Relaxed crystal structures

CsC2O2 (C2/m), relaxed in r2SCAN:
{"group": "C2/m", "cell": {"a": 11.116, "b": 7.017, "c": 4.838, "beta": 92.21}, "sites": [["Cs", "4i", 0.1539, 0, 0.2975], ["C", "8j", 0.0476, 0.3948, 0.8975], ["O", "8j", 0.1045, 0.2671, 0.7779]]}

SrC4O4 (P4/m), relaxed in r2SCAN:
{"group": "P4/m", "cell": {"a": 5.899, "c": 3.418}, "sites": [["Sr", "1d", 0.5, 0.5, 0.5], ["C", "4j", 0.1462, 0.0986, 0], ["O", "4j", 0.3233, 0.2151, 0]]}

CsTlC4O4 (Cm), relaxed in r2SCAN:
{"group": "Cm", "cell": {"a": 10.95, "b": 7.119, "c": 4.571, "beta": 95.41}, "sites": [["Cs", "2a", 0.156, 0, 0.297], ["Tl", "2a", 0.8346, 0, 0.7078], ["C", "4b", 0.059, 0.3978, 0.879], ["C", "4b", 0.9532, 0.3954, 0.0555], ["O", "4b", 0.1265, 0.2783, 0.7739], ["O", "4b", 0.8907, 0.2687, 0.1585]]}

CsCuC4O4 (Cm), relaxed in r2SCAN:
{"group": "Cm", "cell": {"a": 13.505, "b": 6.761, "c": 3.913, "beta": 101.53}, "sites": [["Cs", "2a", 0.2177, 0, 0.431], ["Cu", "2a", 0.8961, 0, 0.0628], ["C", "4b", 0.0483, 0.3889, 0.9041], ["C", "4b", 0.9496, 0.394, 0.0088], ["O", "4b", 0.1056, 0.2579, 0.8444], ["O", "4b", 0.8853, 0.2684, 0.0734]]}

CsTlC4O4 (I-4m2), relaxed in r2SCAN:
{"group": "I-4m2", "cell": {"a": 7.222, "c": 7.194}, "sites": [["Cs", "2a", 0, 0, 0], ["Tl", "2c", 0, 0.5, 0.25], ["C", "8h", 0.3971, 0.8971, 0.25], ["O", "8h", 0.275, 0.775, 0.25]]}

AgC2O2 (C2/m), relaxed in r2SCAN:
{"group": "C2/m", "cell": {"a": 5.856, "b": 10.32, "c": 4.424, "beta": 92.87}, "sites": [["Ag", "4h", 0, 0.636, 0.5], ["C", "8j", 0.0886, 0.0712, 0.8888], ["O", "8j", 0.1944, 0.1559, 0.7512]]}

ZnC4O4 (I-4), relaxed in r2SCAN:
{"group": "I-4", "cell": {"a": 7.321, "c": 4.042}, "sites": [["Zn", "2c", 0, 0.5, 0.25], ["C", "8g", 0.0456, 0.134, 0.0046], ["O", "8g", 0.1049, 0.2943, 1.0159]]}

BeC4O4 (I-4), relaxed in r2SCAN:
{"group": "I-4", "cell": {"a": 6.655, "c": 4.323}, "sites": [["Be", "2c", 0, 0.5, 0.25], ["C", "8g", 0.0469, 0.1475, 0.012], ["O", "8g", 0.1074, 0.324, 0.0502]]}

PbC4O4 (C2/m), relaxed in r2SCAN:
{"group": "C2/m", "cell": {"a": 10.238, "b": 4.069, "c": 7.618, "beta": 122.53}, "sites": [["Pb", "2a", 0, 0, 0], ["C", "4i", 0.3799, 0, 0.4338], ["C", "4i", 0.4819, 0, 0.3532], ["O", "4i", 0.2376, 0, 0.3504], ["O", "4i", 0.4519, 0, 0.1689]]}
